Relaxed structures: I-42d CuInSe2(101) on R-3m AgScO2(0001)

2 cells of CuInSe2(101) on 8 of AgScO2(0001), with [010] along [1-100]; the film is strained by −1.4% and −4.2% in the plane and +3.3% along its normal. The learned potential PET-MAD placed the film on the substrate, for up to three pairs of terminations. DFT then relaxed up to 6 Å on each side of the interface, with the rest of the substrate held and the rest of the film rigid, and the same atoms of each slab alone.

The interface (24 Ag, 20 Cu, 20 In, 48 O, 24 Sc and 40 Se atoms), relaxed in r2SCAN+rVV10:
176
Lattice="-4.7991 -2.7708 0 6.3988 -11.083 0 0 0 57.6" pbc="T T F"
Ag 1.699 -11.942 6.625
Ag 0.099 -9.171 6.625
Ag -1.501 -6.401 6.625
Ag -3.1 -3.63 6.625
O 1.614 -13.84 8.018
O 0.014 -11.069 8.018
O -1.586 -8.298 8.018
O -3.185 -5.528 8.018
O 3.186 -11.084 8.098
O 1.587 -8.313 8.098
O -0.013 -5.542 8.098
O -1.613 -2.772 8.098
Sc 4.78 -10.164 9.031
Sc 3.18 -7.393 9.031
Sc 1.581 -4.622 9.031
Sc -0.019 -1.852 9.031
Sc 3.217 -12.913 9.155
Sc 1.617 -10.142 9.155
Sc 0.018 -7.371 9.155
Sc -1.582 -4.601 9.155
O 1.572 -12.018 10.12
O 4.823 -11.989 10.11
O -0.027 -9.247 10.12
O 3.223 -9.218 10.11
O -1.627 -6.477 10.12
O 1.623 -6.447 10.11
O -3.227 -3.706 10.12
O 0.023 -3.676 10.11
Ag 1.6 -12.007 12.172
Ag 0 -9.236 12.172
Ag 3.199 -9.236 12.172
Ag -1.6 -6.465 12.172
Ag 1.6 -6.465 12.172
Ag -3.199 -3.694 12.172
Ag 0 -3.694 12.172
Ag -1.6 -0.924 12.172
O 1.6 -12.007 14.239
O 0 -9.236 14.239
O 3.199 -9.236 14.239
O -1.6 -6.465 14.239
O 1.6 -6.465 14.239
O -3.199 -3.694 14.239
O 0 -3.694 14.239
O -1.6 -0.924 14.239
Sc 3.199 -11.083 15.268
Sc 1.6 -8.312 15.268
Sc 4.799 -8.312 15.268
Sc 0 -5.542 15.268
Sc 3.199 -5.542 15.268
Sc -1.6 -2.771 15.268
Sc 1.6 -2.771 15.268
Sc 0 0 15.268
O 1.6 -10.159 16.296
O 4.799 -10.159 16.296
O 0 -7.389 16.296
O 3.199 -7.389 16.296
O -1.6 -4.618 16.296
O 1.6 -4.618 16.296
O -3.199 -1.847 16.296
O 0 -1.847 16.296
Ag 1.6 -10.159 18.363
Ag 4.799 -10.159 18.363
Ag 0 -7.389 18.363
Ag 3.199 -7.389 18.363
Ag -1.6 -4.618 18.363
Ag 1.6 -4.618 18.363
Ag -3.199 -1.847 18.363
Ag 0 -1.847 18.363
O 3.185 -12.917 20.43
O 1.544 -10.172 20.437
O 4.83 -10.178 20.412
O -0.083 -7.446 20.445
O 3.223 -7.362 20.409
O 1.62 -4.593 20.432
O 0.033 -1.866 20.429
O -1.541 -4.653 20.456
Sc 1.562 -6.511 21.233
Sc 3.189 -9.258 21.343
Sc -3.173 -3.678 21.44
Sc 1.608 -12.014 21.507
Sc -1.607 -6.456 21.513
Sc 0.013 -3.655 21.508
Sc -1.593 -0.948 21.454
Sc -0.021 -9.283 21.579
O 4.745 -8.364 22.432
O 1.593 -8.301 22.406
O -1.594 -2.772 22.446
O 3.239 -11.034 22.494
O 0.131 -5.596 22.549
O -3.147 -5.538 22.533
O 0 -0.02 22.497
O 3.045 -5.551 22.625
Ag 4.457 -9.928 24.032
In 1.582 -5.474 24.136
Ag -2.021 -4.399 24.249
Ag 1.697 -8.359 24.533
Ag -0.148 -1.087 24.468
Se 1.109 -10.926 25.258
Se 0.269 -3.578 25.35
In 3.593 -11.66 25.923
Se 2.069 -6.915 26.552
Se -3.419 -3.003 26.615
In 4.35 -7.959 27.293
In -1.151 -4.142 27.458
Se -1.553 -6.574 27.853
Se 4.188 -10.412 28.167
Cu 0.627 -7.095 28.54
Cu -0.048 -0.26 28.538
Se 0.666 -9.411 29.242
Se -0.111 -2.548 29.264
Cu 1.996 -3.591 29.838
Cu 2.63 -10.552 29.941
Se 2.371 -12.859 30.431
Se 1.573 -5.905 30.421
In 3.82 -6.941 31.227
In -1.779 -2.785 31.227
Se 3.384 -9.402 31.905
Se -2.215 -5.246 31.905
In 5.734 -10.254 32.585
In 0.135 -6.098 32.585
Se -0.098 -8.546 33.387
Se -0.898 -1.62 33.387
Cu 2.064 -9.412 33.913
Cu 1.264 -2.485 33.913
Se 1.946 -11.7 34.58
Se 1.147 -4.774 34.58
Cu 3.186 -5.817 35.248
Cu -2.413 -1.661 35.248
Se 2.856 -8.122 35.773
Se -2.743 -3.966 35.773
In 5.093 -9.146 36.577
In -0.506 -4.989 36.577
Se 4.657 -11.607 37.255
Se -0.942 -7.45 37.255
In 1.408 -8.302 37.935
In 0.608 -1.375 37.935
Se 1.174 -10.751 38.737
Se 0.374 -3.824 38.737
Cu 3.336 -11.616 39.263
Cu 2.536 -4.689 39.263
Se 2.419 -6.978 39.93
Se -3.18 -2.821 39.93
Cu 4.458 -8.021 40.598
Cu -1.141 -3.865 40.598
Se 4.129 -10.326 41.123
Se -1.47 -6.17 41.123
In 0.766 -7.194 41.927
In -0.033 -0.267 41.927
Se 0.33 -9.654 42.605
Se -0.47 -2.728 42.605
In 2.68 -10.506 43.285
In 1.881 -3.579 43.285
Se 2.447 -12.955 44.087
Se 1.647 -6.028 44.087
Cu 3.809 -6.893 44.614
Cu -1.79 -2.737 44.614
Se 3.692 -9.182 45.281
Se -1.907 -5.025 45.281
Cu 5.731 -10.225 45.948
Cu 0.132 -6.069 45.948
Se -0.207 -8.376 46.487
Se -1.007 -1.449 46.487
In 2.034 -9.367 47.274
In 1.235 -2.44 47.274
Se 1.698 -11.875 47.898
Se 0.898 -4.948 47.898
In 3.259 -5.724 48.757
In -2.34 -1.567 48.757
Se 3.099 -8.279 49.386
Se -2.5 -4.123 49.386
Cu 5.094 -9.803 49.619
Cu -0.505 -5.647 49.619
Cu 1.041 -7.8 50.224
Cu 0.241 -0.874 50.224
Se 4.583 -11.55 51.034
Se -1.016 -7.394 51.034

The strained slab of I-42d CuInSe2(101) alone (20 Cu, 20 In and 40 Se atoms), relaxed in r2SCAN+rVV10:
80
Lattice="-4.7991 -2.7708 0 6.3988 -11.083 0 0 0 40.32" pbc="T T F"
Se 1.1 -10.58 7.227
Se 0.304 -3.649 7.226
Se 1.998 -7.289 8.407
Se -3.601 -3.136 8.408
In 2.843 -11.703 8.61
In 2.045 -4.773 8.609
In 4.33 -7.96 9.238
In -1.267 -3.804 9.237
Se 4.3 -10.399 10.236
Se -1.3 -6.242 10.236
Cu 0.924 -7.168 10.532
Cu 0.125 -0.242 10.533
Se 0.61 -9.465 11.275
Se -0.19 -2.539 11.274
Cu 2.628 -10.541 11.95
Cu 1.827 -3.615 11.951
Se 2.378 -12.86 12.494
Se 1.578 -5.934 12.494
In 3.807 -6.972 13.287
In -1.792 -2.816 13.287
Se 3.371 -9.433 13.965
Se -2.228 -5.277 13.965
In 5.721 -10.285 14.645
In 0.123 -6.128 14.645
Se -0.111 -8.577 15.447
Se -0.911 -1.65 15.447
Cu 2.051 -9.442 15.973
Cu 1.251 -2.515 15.973
Se 1.933 -11.731 16.64
Se 1.134 -4.804 16.64
Cu 3.173 -5.848 17.308
Cu -2.426 -1.691 17.308
Se 2.844 -8.152 17.833
Se -2.755 -3.996 17.833
In 5.08 -9.176 18.637
In -0.519 -5.02 18.637
Se 4.644 -11.637 19.315
Se -0.955 -7.481 19.315
In 1.395 -8.332 19.995
In 0.595 -1.406 19.995
Se 1.161 -10.781 20.797
Se 0.361 -3.854 20.797
Cu 3.323 -11.646 21.323
Cu 2.523 -4.719 21.323
Se 2.406 -7.008 21.99
Se -3.193 -2.852 21.99
Cu 4.445 -8.052 22.658
Cu -1.154 -3.895 22.658
Se 4.116 -10.356 23.183
Se -1.483 -6.2 23.183
In 0.754 -7.224 23.987
In -0.046 -0.297 23.987
Se 0.317 -9.685 24.665
Se -0.483 -2.758 24.665
In 2.667 -10.537 25.346
In 1.868 -3.61 25.346
Se 2.434 -12.985 26.147
Se 1.634 -6.058 26.147
Cu 3.796 -6.923 26.674
Cu -1.803 -2.767 26.674
Se 3.679 -9.212 27.341
Se -1.92 -5.056 27.341
Cu 5.718 -10.256 28.008
Cu 0.119 -6.099 28.008
Se -0.22 -8.406 28.547
Se -1.02 -1.48 28.547
In 2.022 -9.397 29.334
In 1.222 -2.47 29.334
Se 1.686 -11.905 29.959
Se 0.886 -4.979 29.959
In 3.246 -5.754 30.817
In -2.353 -1.598 30.817
Se 3.086 -8.31 31.447
Se -2.513 -4.154 31.447
Cu 5.081 -9.833 31.679
Cu -0.518 -5.677 31.679
Cu 1.028 -7.831 32.284
Cu 0.228 -0.904 32.284
Se 4.57 -11.58 33.094
Se -1.028 -7.424 33.094

The interface (24 Ag, 20 Cu, 20 In, 48 O, 24 Sc and 40 Se atoms), relaxed in r2SCAN+rVV10:
176
Lattice="-4.7991 -2.7708 0 6.3988 -11.083 0 0 0 57.6" pbc="T T F"
Ag 1.699 -11.942 6.567
Ag 0.099 -9.171 6.567
Ag -1.501 -6.401 6.567
Ag -3.1 -3.63 6.567
O 1.614 -13.84 7.96
O 0.014 -11.069 7.96
O 3.186 -11.084 8.04
O -1.586 -8.298 7.96
O 1.587 -8.313 8.04
O -3.185 -5.528 7.96
O -0.013 -5.542 8.04
O -1.613 -2.772 8.04
Sc 4.78 -10.164 8.973
Sc 3.18 -7.393 8.973
Sc 1.581 -4.622 8.973
Sc -0.019 -1.852 8.973
Sc 3.217 -12.913 9.097
Sc 1.617 -10.142 9.097
Sc 0.018 -7.371 9.097
Sc -1.582 -4.601 9.097
O 1.572 -12.018 10.062
O 4.823 -11.989 10.052
O -0.027 -9.247 10.062
O 3.223 -9.218 10.052
O -1.627 -6.477 10.062
O 1.623 -6.447 10.052
O -3.227 -3.706 10.062
O 0.023 -3.676 10.052
Ag 1.6 -12.007 12.114
Ag 0 -9.236 12.114
Ag 3.199 -9.236 12.114
Ag -1.6 -6.465 12.114
Ag 1.6 -6.465 12.114
Ag -3.199 -3.694 12.114
Ag 0 -3.694 12.114
Ag -1.6 -0.924 12.114
O 1.6 -12.007 14.181
O 0 -9.236 14.181
O 3.199 -9.236 14.181
O -1.6 -6.465 14.181
O 1.6 -6.465 14.181
O -3.199 -3.694 14.181
O 0 -3.694 14.181
O -1.6 -0.924 14.181
Sc 3.199 -11.083 15.209
Sc 1.6 -8.312 15.209
Sc 4.799 -8.312 15.209
Sc 0 -5.542 15.209
Sc 3.199 -5.542 15.209
Sc -1.6 -2.771 15.209
Sc 1.6 -2.771 15.209
Sc 0 0 15.209
O 1.6 -10.159 16.238
O 4.799 -10.159 16.238
O 0 -7.389 16.238
O 3.199 -7.389 16.238
O -1.6 -4.618 16.238
O 1.6 -4.618 16.238
O -3.199 -1.847 16.238
O 0 -1.847 16.238
Ag 1.6 -10.159 18.305
Ag 4.799 -10.159 18.305
Ag 0 -7.389 18.305
Ag 3.199 -7.389 18.305
Ag -1.6 -4.618 18.305
Ag 1.6 -4.618 18.305
Ag -3.199 -1.847 18.305
Ag 0 -1.847 18.305
O 3.19 -12.906 20.385
O 1.653 -10.158 20.377
O 4.792 -10.148 20.378
O -0.014 -7.379 20.375
O 3.226 -7.369 20.374
O -1.625 -4.624 20.371
O 1.625 -4.621 20.363
O 0.045 -1.799 20.356
Sc -0.01 -3.679 21.3
Sc -1.561 -0.956 21.343
Sc 1.581 -12.02 21.372
Sc 0.064 -9.225 21.378
Sc 3.223 -9.165 21.432
Sc 1.594 -6.489 21.38
Sc -1.621 -6.443 21.427
Sc -3.166 -3.651 21.503
O -1.547 -2.74 22.349
O 0.058 -11.063 22.44
O 1.616 -8.319 22.425
O -3.201 -5.527 22.445
O 0.01 -5.514 22.386
O 3.172 -5.517 22.441
O 6.365 -11.065 22.472
O 3.208 -11.037 22.546
Cu 3.452 -6.268 24.048
Ag 4.884 -10.759 24.135
Ag 1.795 -10.428 24.113
Ag 0.334 -2.598 24.125
Ag 0.41 -5.627 24.408
Cu 3.104 -12.257 25.493
Se -1.661 -2.938 25.531
Se -0.349 -10.303 25.55
Cu 3.672 -9.781 26.193
Cu -1.329 -5.038 26.561
Se 6.013 -10.444 26.678
Se 0.647 -6.309 26.784
In 0.167 -8.779 27.529
In -0.566 -1.833 27.547
Se 2.549 -9.541 28.286
Se -2.986 -5.365 28.256
In 2.119 -12.019 28.877
In 1.38 -5.037 28.952
Se -1.206 -8.883 29.744
Se -2.025 -1.928 29.729
Cu 3.288 -8.414 30.268
Cu -2.313 -4.232 30.263
Se 5.312 -9.481 30.918
Se -0.286 -5.325 30.918
Cu 5.197 -11.769 31.586
Cu -0.402 -7.613 31.586
Se 1.759 -8.48 32.111
Se -3.84 -4.324 32.111
In 1.527 -10.929 32.915
In 0.727 -4.002 32.915
Se 3.876 -11.781 33.593
Se -1.723 -7.625 33.593
In 2.639 -7.316 34.273
In -2.96 -3.16 34.273
Se 0.077 -11.108 35.075
Se -0.723 -4.181 35.075
Cu 4.544 -10.643 35.601
Cu -1.054 -6.487 35.601
Se 0.986 -7.529 36.268
Se 0.186 -0.603 36.268
Cu 0.87 -9.817 36.936
Cu 0.071 -2.89 36.936
Se 3.031 -10.684 37.461
Se -2.568 -6.528 37.461
In 2.799 -13.133 38.265
In 2 -6.206 38.265
Se -0.45 -9.829 38.943
Se -1.25 -2.903 38.943
In 3.911 -9.52 39.623
In -1.688 -5.364 39.623
Se 1.35 -13.312 40.425
Se 0.55 -6.386 40.425
Cu 0.218 -8.691 40.952
Cu -0.582 -1.764 40.952
Se 2.259 -9.733 41.618
Se 1.459 -2.807 41.618
Cu 2.143 -12.021 42.286
Cu 1.343 -5.094 42.286
Se -1.295 -8.732 42.811
Se -2.095 -1.805 42.811
In 3.272 -8.41 43.615
In -2.327 -4.254 43.615
Se 0.822 -12.034 44.293
Se 0.023 -5.107 44.293
In 5.184 -11.724 44.974
In -0.415 -7.568 44.974
Se 1.815 -8.607 45.765
Se -3.784 -4.451 45.765
Cu 1.563 -10.925 46.305
Cu 0.763 -3.998 46.305
Se 3.581 -12.001 46.986
Se 2.781 -5.074 46.986
Cu 2.471 -7.367 47.728
Cu -3.128 -3.211 47.728
Se 4.692 -8.295 48.022
Se -0.907 -4.139 48.022
In 4.658 -10.732 49.022
In -0.941 -6.575 49.022
In 1.347 -9.756 49.649
In 0.547 -2.829 49.649
Se 1.393 -7.242 49.853
Se -4.205 -3.086 49.853
Se 3.085 -10.891 51.031
Se 2.285 -3.964 51.031

The strained slab of I-42d CuInSe2(101) alone (20 Cu, 20 In and 40 Se atoms), relaxed in r2SCAN+rVV10:
80
Lattice="-4.7991 -2.7708 0 6.3988 -11.083 0 0 0 40.32" pbc="T T F"
Se -0.347 -9.882 7.224
Se -1.147 -2.955 7.225
Cu 2.394 -6.679 8.004
Cu -3.204 -2.522 8.005
Cu 3.926 -8.83 8.665
Cu -1.672 -4.674 8.665
Se 5.941 -10.354 8.857
Se 0.342 -6.198 8.856
In 0.162 -8.755 9.497
In -0.637 -1.828 9.497
Se 2.522 -9.514 10.379
Se -3.076 -5.358 10.379
In 2.191 -12.03 10.988
In 1.391 -5.104 10.988
Se -1.16 -8.868 11.772
Se -1.96 -1.941 11.772
Cu 3.306 -8.384 12.342
Cu -2.293 -4.228 12.342
Se 5.335 -9.471 12.98
Se -0.264 -5.315 12.98
Cu 5.22 -11.758 13.647
Cu -0.379 -7.602 13.647
Se 1.781 -8.47 14.172
Se -3.818 -4.314 14.172
In 1.55 -10.918 14.977
In 0.75 -3.991 14.977
Se 3.899 -11.771 15.655
Se -1.7 -7.615 15.655
In 2.661 -7.305 16.335
In -2.938 -3.149 16.335
Se 0.1 -11.098 17.137
Se -0.7 -4.171 17.137
Cu 4.567 -10.632 17.663
Cu -1.032 -6.476 17.663
Se 1.009 -7.519 18.33
Se 0.209 -0.592 18.33
Cu 0.893 -9.806 18.997
Cu 0.093 -2.88 18.997
Se 3.054 -10.674 19.522
Se -2.545 -6.518 19.522
In 2.822 -13.122 20.327
In 2.022 -6.196 20.327
Se -0.428 -9.819 21.005
Se -1.228 -2.892 21.005
In 3.934 -9.509 21.685
In -1.665 -5.353 21.685
Se 1.372 -13.302 22.487
Se 0.572 -6.375 22.487
Cu 0.241 -8.68 23.013
Cu -0.559 -1.753 23.013
Se 2.281 -9.723 23.68
Se 1.481 -2.796 23.68
Cu 2.166 -12.01 24.347
Cu 1.366 -5.084 24.347
Se -1.273 -8.722 24.872
Se -2.072 -1.795 24.872
In 3.295 -8.399 25.677
In -2.304 -4.243 25.677
Se 0.845 -12.023 26.355
Se 0.045 -5.096 26.355
In 5.206 -11.713 27.035
In -0.392 -7.557 27.035
Se 1.838 -8.597 27.827
Se -3.761 -4.441 27.827
Cu 1.586 -10.915 28.367
Cu 0.786 -3.988 28.367
Se 3.603 -11.99 29.047
Se 2.804 -5.063 29.047
Cu 2.493 -7.356 29.79
Cu -3.106 -3.2 29.79
Se 4.714 -8.285 30.084
Se -0.885 -4.129 30.084
In 4.68 -10.721 31.084
In -0.919 -6.565 31.084
In 1.369 -9.745 31.711
In 0.569 -2.818 31.711
Se 1.416 -7.232 31.915
Se -4.183 -3.076 31.915
Se 3.107 -10.88 33.092
Se -2.492 -6.724 33.092
